Relaxed structures from a DFT study of NH2 adsorbed on Mo(110) precovered with 12.5 NH per nm²

They can include metastable forms and reference structures, such as a clean host or a free molecule. Learned potentials proposed many of the starting structures, and made any amorphous part.

A slab (H16Mo64N15), relaxed in rev-vdW-DF2 with the first 32 atoms held:
95
Lattice="10.9074 0 0 -3.6358 10.2836 0 0 0 22.5" pbc="T T F"
Mo 0 0 6
Mo 2.727 0 6
Mo 5.454 0 6
Mo 8.181 0 6
Mo -0.909 2.571 6
Mo 1.818 2.571 6
Mo 4.545 2.571 6
Mo 7.272 2.571 6
Mo -1.818 5.142 6
Mo 0.909 5.142 6
Mo 3.636 5.142 6
Mo 6.363 5.142 6
Mo -2.727 7.713 6
Mo 0 7.713 6
Mo 2.727 7.713 6
Mo 5.454 7.713 6
Mo 0.909 1.285 8.226
Mo 3.636 1.285 8.226
Mo 6.363 1.285 8.226
Mo 9.089 1.285 8.226
Mo 0 3.856 8.226
Mo 2.727 3.856 8.226
Mo 5.454 3.856 8.226
Mo 8.181 3.856 8.226
Mo -0.909 6.427 8.226
Mo 1.818 6.427 8.226
Mo 4.545 6.427 8.226
Mo 7.272 6.427 8.226
Mo -1.818 8.998 8.226
Mo 0.909 8.998 8.226
Mo 3.636 8.998 8.226
Mo 6.363 8.998 8.226
Mo 5.43 0.04 10.432
Mo 8.157 0.077 10.436
Mo 4.521 2.568 10.445
Mo 7.248 2.641 10.443
Mo 6.34 5.213 10.42
Mo 5.419 7.787 10.404
Mo 10.9 0.014 10.46
Mo 1.823 2.525 10.482
Mo -0.906 2.569 10.464
Mo 0.927 5.115 10.533
Mo 9.09 5.132 10.454
Mo 3.576 5.155 10.492
Mo 0.02 7.669 10.476
Mo 8.177 7.718 10.472
Mo 2.671 7.767 10.471
Mo -0.896 10.241 10.475
Mo 5.363 4.253 12.629
Mo 4.419 6.861 12.616
Mo 6.222 1.691 12.67
Mo 2.825 3.539 12.709
Mo 7.127 6.529 12.739
Mo -1.916 8.811 12.677
Mo 6.215 9.114 12.723
Mo 3.461 9.444 12.659
Mo 3.68 0.891 12.781
Mo 0.934 1.107 12.846
Mo 8.995 1.418 12.756
Mo -0.02 3.691 12.801
Mo 8.094 3.975 12.761
Mo -0.984 6.279 12.756
Mo 0.916 8.563 12.801
Mo 1.865 5.982 12.961
N 4.562 2.604 13.719
N 3.799 5.198 13.7
N 2.84 7.741 13.703
N 1.779 10.278 13.773
N -0.424 2.059 14.037
N 7.656 2.35 13.998
N -1.335 4.66 14.021
N 6.756 4.921 13.998
N -2.276 7.252 13.975
N 5.822 7.501 13.976
N -3.21 9.727 13.963
N 4.912 10.063 13.98
N 1.444 4.269 14.106
N 0.427 6.967 14.081
N 2.384 1.104 14.496
H 3.806 5.135 14.728
H 2.817 7.781 14.733
H 5.473 0.011 14.804
H 4.599 2.593 14.751
H 2.457 1.976 15.033
H 7.652 2.383 15.025
H -1.372 4.709 15.047
H 6.729 4.939 15.024
H -2.336 7.297 14.998
H 5.791 7.536 15.002
H -3.267 9.7 14.988
H 4.914 10.083 15.008
H -0.485 2.102 15.062
H 1.354 4.272 15.133
H 0.251 6.939 15.095
H 2.258 0.328 15.153

A slab (H16Mo64N15), relaxed in rev-vdW-DF2 with the first 32 atoms held:
95
Lattice="10.9074 0 0 -3.6358 10.2836 0 0 0 22.5" pbc="T T F"
Mo 0 0 6
Mo 2.727 0 6
Mo 5.454 0 6
Mo 8.181 0 6
Mo -0.909 2.571 6
Mo 1.818 2.571 6
Mo 4.545 2.571 6
Mo 7.272 2.571 6
Mo -1.818 5.142 6
Mo 0.909 5.142 6
Mo 3.636 5.142 6
Mo 6.363 5.142 6
Mo -2.727 7.713 6
Mo 0 7.713 6
Mo 2.727 7.713 6
Mo 5.454 7.713 6
Mo 0.909 1.285 8.226
Mo 3.636 1.285 8.226
Mo 6.363 1.285 8.226
Mo 9.089 1.285 8.226
Mo 0 3.856 8.226
Mo 2.727 3.856 8.226
Mo 5.454 3.856 8.226
Mo 8.181 3.856 8.226
Mo -0.909 6.427 8.226
Mo 1.818 6.427 8.226
Mo 4.545 6.427 8.226
Mo 7.272 6.427 8.226
Mo -1.818 8.998 8.226
Mo 0.909 8.998 8.226
Mo 3.636 8.998 8.226
Mo 6.363 8.998 8.226
Mo 8.159 0.063 10.432
Mo 7.252 2.639 10.414
Mo 9.991 2.558 10.448
Mo 6.346 5.221 10.432
Mo 2.703 7.744 10.418
Mo 8.173 7.723 10.445
Mo 5.431 7.78 10.425
Mo 5.407 0.022 10.482
Mo 1.847 2.537 10.534
Mo 4.503 2.618 10.455
Mo -1.808 5.147 10.473
Mo 0.921 5.098 10.471
Mo 3.585 5.193 10.465
Mo 0.007 7.672 10.485
Mo -0.889 10.258 10.53
Mo 7.272 10.273 10.453
Mo 6.258 1.669 12.62
Mo 5.313 4.219 12.619
Mo 4.384 6.822 12.641
Mo 3.541 9.351 12.635
Mo -0.094 3.711 12.745
Mo 8.032 3.934 12.738
Mo -1.027 6.261 12.694
Mo 7.107 6.489 12.704
Mo 0.826 1.131 12.763
Mo 8.984 1.385 12.753
Mo 1.84 5.947 12.802
Mo 1.019 8.547 12.79
Mo -1.849 8.823 12.799
Mo 6.281 9.085 12.76
Mo 3.721 0.783 12.948
Mo 2.776 3.363 12.948
N 4.684 2.551 13.734
N 3.747 5.122 13.698
N 1.982 10.277 13.712
N 2.739 7.661 13.773
N -0.456 2.096 14.005
N 7.653 2.323 13.994
N -1.38 4.676 13.966
N 6.717 4.898 13.971
N 5.837 7.456 13.987
N -3.157 9.802 14.015
N 4.94 10.04 13.984
N 2.275 1.715 14.089
N 1.332 4.359 14.069
N -0.371 9.401 14.087
N -1.99 7.313 14.303
H 3.717 5.163 14.729
H 1.997 10.235 14.742
H 4.734 2.57 14.765
H 8.023 7.148 14.789
H 2.834 7.689 14.8
H -0.468 2.126 15.032
H 7.628 2.334 15.021
H -1.433 4.717 14.991
H 6.643 4.934 14.996
H -1.267 7.349 15.036
H 5.751 7.455 15.012
H -3.179 9.845 15.041
H 4.904 10.077 15.01
H 2.125 1.679 15.107
H 1.169 4.312 15.084
H -0.519 9.421 15.107

A slab (H16Mo64N15), relaxed in rev-vdW-DF2 with the first 32 atoms held:
95
Lattice="10.9074 0 0 -3.6358 10.2836 0 0 0 22.5" pbc="T T F"
Mo 0 0 6
Mo 2.727 0 6
Mo 5.454 0 6
Mo 8.181 0 6
Mo -0.909 2.571 6
Mo 1.818 2.571 6
Mo 4.545 2.571 6
Mo 7.272 2.571 6
Mo -1.818 5.142 6
Mo 0.909 5.142 6
Mo 3.636 5.142 6
Mo 6.363 5.142 6
Mo -2.727 7.713 6
Mo 0 7.713 6
Mo 2.727 7.713 6
Mo 5.454 7.713 6
Mo 0.909 1.285 8.226
Mo 3.636 1.285 8.226
Mo 6.363 1.285 8.226
Mo 9.089 1.285 8.226
Mo 0 3.856 8.226
Mo 2.727 3.856 8.226
Mo 5.454 3.856 8.226
Mo 8.181 3.856 8.226
Mo -0.909 6.427 8.226
Mo 1.818 6.427 8.226
Mo 4.545 6.427 8.226
Mo 7.272 6.427 8.226
Mo -1.818 8.998 8.226
Mo 0.909 8.998 8.226
Mo 3.636 8.998 8.226
Mo 6.363 8.998 8.226
Mo 5.436 0.021 10.429
Mo 10.893 0.007 10.442
Mo 8.152 0.063 10.444
Mo 7.251 2.64 10.437
Mo 6.348 5.216 10.42
Mo 5.423 7.78 10.421
Mo 1.845 2.535 10.534
Mo 4.504 2.586 10.485
Mo 9.995 2.568 10.457
Mo -1.818 5.144 10.473
Mo 0.906 5.103 10.465
Mo 3.583 5.166 10.473
Mo -2.719 7.719 10.477
Mo 0.026 7.656 10.48
Mo 2.68 7.759 10.457
Mo -0.896 10.247 10.472
Mo 6.271 1.636 12.646
Mo 5.369 4.227 12.62
Mo 4.42 6.822 12.616
Mo 9.002 1.416 12.748
Mo 1.946 5.857 12.743
Mo 7.131 6.534 12.732
Mo -1.908 8.838 12.672
Mo 6.234 9.122 12.741
Mo 3.483 9.385 12.665
Mo 3.759 0.802 12.793
Mo 0.868 1.131 12.76
Mo -0.046 3.754 12.777
Mo 8.092 3.986 12.761
Mo 0.955 8.495 12.826
Mo -0.938 6.341 12.857
Mo 2.826 3.321 12.969
N 4.715 2.555 13.728
N 3.801 5.12 13.687
N 2.768 7.646 13.7
N 1.835 10.23 13.795
N -0.419 2.1 14.002
N 7.669 2.351 13.986
N -1.355 4.68 14.037
N 6.751 4.921 13.99
N -2.33 7.271 13.977
N 5.819 7.493 13.972
N -3.149 9.785 13.972
N 4.923 10.06 13.986
N 2.346 1.621 14.088
N 1.407 4.323 14.094
N 0.204 7.328 14.502
H 3.782 5.175 14.717
H 2.812 7.679 14.732
H 4.744 2.508 14.757
H 1.915 10.268 14.823
H -0.444 2.127 15.029
H 7.64 2.382 15.012
H 6.713 4.953 15.016
H 0.908 6.801 15.034
H -2.454 7.332 14.996
H 5.783 7.52 14.998
H -3.155 9.77 14.999
H 4.919 10.104 15.012
H 2.222 1.592 15.11
H 1.274 4.298 15.116
H -1.383 4.669 15.064
H -0.444 7.746 15.178

A slab (H16Mo64N15), relaxed in rev-vdW-DF2 with the first 32 atoms held:
95
Lattice="10.9074 0 0 -3.6358 10.2836 0 0 0 22.5" pbc="T T F"
Mo 0 0 6
Mo 2.727 0 6
Mo 5.454 0 6
Mo 8.181 0 6
Mo -0.909 2.571 6
Mo 1.818 2.571 6
Mo 4.545 2.571 6
Mo 7.272 2.571 6
Mo -1.818 5.142 6
Mo 0.909 5.142 6
Mo 3.636 5.142 6
Mo 6.363 5.142 6
Mo -2.727 7.713 6
Mo 0 7.713 6
Mo 2.727 7.713 6
Mo 5.454 7.713 6
Mo 0.909 1.285 8.226
Mo 3.636 1.285 8.226
Mo 6.363 1.285 8.226
Mo 9.089 1.285 8.226
Mo 0 3.856 8.226
Mo 2.727 3.856 8.226
Mo 5.454 3.856 8.226
Mo 8.181 3.856 8.226
Mo -0.909 6.427 8.226
Mo 1.818 6.427 8.226
Mo 4.545 6.427 8.226
Mo 7.272 6.427 8.226
Mo -1.818 8.998 8.226
Mo 0.909 8.998 8.226
Mo 3.636 8.998 8.226
Mo 6.363 8.998 8.226
Mo 5.421 0.004 10.437
Mo 10.897 0.006 10.437
Mo 8.158 0.063 10.429
Mo 7.239 2.639 10.426
Mo 9.994 2.569 10.449
Mo 6.344 5.222 10.425
Mo 0.006 7.654 10.436
Mo 2.687 7.739 10.445
Mo 5.426 7.787 10.437
Mo 1.833 2.551 10.52
Mo 4.497 2.591 10.483
Mo -1.819 5.145 10.472
Mo 3.594 5.183 10.476
Mo -2.72 7.718 10.485
Mo -0.913 10.253 10.454
Mo 0.945 5.107 10.565
Mo 6.266 1.669 12.634
Mo 5.348 4.274 12.641
Mo 0.974 8.625 12.647
Mo 3.51 9.409 12.641
Mo 8.991 1.404 12.741
Mo 8.075 3.98 12.744
Mo 4.396 6.824 12.65
Mo -1.857 8.817 12.684
Mo 6.255 9.114 12.744
Mo 3.733 0.872 12.751
Mo 0.878 1.114 12.753
Mo -0.092 3.695 12.764
Mo 7.146 6.545 12.754
Mo 2.828 3.372 12.934
Mo -0.924 6.321 12.853
Mo 1.85 5.932 13.023
N 4.704 2.587 13.71
N 2.734 7.727 13.685
N 1.825 10.269 13.726
N 3.785 5.143 13.794
N -0.43 2.059 14
N 7.662 2.349 13.981
N -1.388 4.644 14.015
N 6.753 4.923 13.997
N -2.277 7.267 14.007
N 5.822 7.495 13.986
N -3.12 9.773 13.97
N 4.929 10.054 13.984
N 2.347 1.665 14.067
N 1.378 4.22 14.069
N 0.444 6.572 14.532
H 4.71 2.533 14.74
H 2.743 7.802 14.715
H 3.878 5.137 14.822
H 1.884 10.242 14.756
H -0.446 2.09 15.027
H 7.643 2.39 15.007
H -1.452 4.637 15.041
H 6.735 4.935 15.024
H -2.367 7.345 15.027
H 0.486 7.509 14.955
H 5.794 7.525 15.013
H -3.14 9.771 14.997
H 4.922 10.095 15.011
H 2.244 1.649 15.091
H 1.299 4.17 15.094
H 0.214 5.917 15.29

A slab (H14Mo64N14), relaxed in rev-vdW-DF2 with the first 32 atoms held:
92
Lattice="10.9074 0 0 -3.6358 10.2836 0 0 0 22.5" pbc="T T F"
Mo 0 0 6
Mo 2.727 0 6
Mo 5.454 0 6
Mo 8.181 0 6
Mo -0.909 2.571 6
Mo 1.818 2.571 6
Mo 4.545 2.571 6
Mo 7.272 2.571 6
Mo -1.818 5.142 6
Mo 0.909 5.142 6
Mo 3.636 5.142 6
Mo 6.363 5.142 6
Mo -2.727 7.713 6
Mo 0 7.713 6
Mo 2.727 7.713 6
Mo 5.454 7.713 6
Mo 0.909 1.285 8.226
Mo 3.636 1.285 8.226
Mo 6.363 1.285 8.226
Mo 9.089 1.285 8.226
Mo 0 3.856 8.226
Mo 2.727 3.856 8.226
Mo 5.454 3.856 8.226
Mo 8.181 3.856 8.226
Mo -0.909 6.427 8.226
Mo 1.818 6.427 8.226
Mo 4.545 6.427 8.226
Mo 7.272 6.427 8.226
Mo -1.818 8.998 8.226
Mo 0.909 8.998 8.226
Mo 3.636 8.998 8.226
Mo 6.363 8.998 8.226
Mo 5.425 0.039 10.432
Mo 8.154 0.073 10.439
Mo 4.52 2.583 10.443
Mo 7.244 2.635 10.445
Mo 9.987 2.577 10.444
Mo 6.336 5.211 10.435
Mo 5.429 7.794 10.425
Mo -0.89 10.233 10.442
Mo 0.004 0.017 10.482
Mo 1.821 2.54 10.466
Mo 0.932 5.112 10.537
Mo 9.083 5.135 10.454
Mo 3.587 5.159 10.491
Mo -2.729 7.718 10.481
Mo 0.022 7.665 10.478
Mo 2.678 7.757 10.474
Mo 5.358 4.223 12.649
Mo 4.438 6.828 12.631
Mo 3.692 0.853 12.714
Mo 0.889 1.094 12.698
Mo 8.991 1.401 12.748
Mo 6.227 1.674 12.67
Mo -1.879 8.832 12.709
Mo 6.228 9.098 12.748
Mo 3.481 9.418 12.653
Mo 2.821 3.438 12.769
Mo -0.03 3.683 12.774
Mo 8.092 3.97 12.759
Mo -0.982 6.278 12.761
Mo 7.145 6.524 12.759
Mo 0.936 8.515 12.801
Mo 1.887 5.94 12.965
N 4.539 2.536 13.75
N 3.795 5.156 13.717
N 2.857 7.715 13.704
N 1.773 10.252 13.739
N -0.381 2.044 13.985
N 7.66 2.335 13.995
N -1.332 4.647 14.014
N 6.757 4.906 14.006
N -2.261 7.262 13.99
N 5.838 7.489 14.003
N -3.125 9.805 13.972
N 4.923 10.058 13.99
N 1.431 4.237 14.094
N 0.448 6.925 14.08
H 3.81 5.107 14.747
H 2.838 7.758 14.735
H 5.458 0.011 14.768
H 4.602 2.513 14.779
H -0.401 2.029 15.011
H 7.655 2.372 15.022
H -1.355 4.684 15.041
H 6.736 4.922 15.033
H -2.322 7.313 15.014
H 5.796 7.502 15.029
H -3.204 9.807 14.995
H 4.902 10.092 15.017
H 1.324 4.205 15.116
H 0.277 6.903 15.094
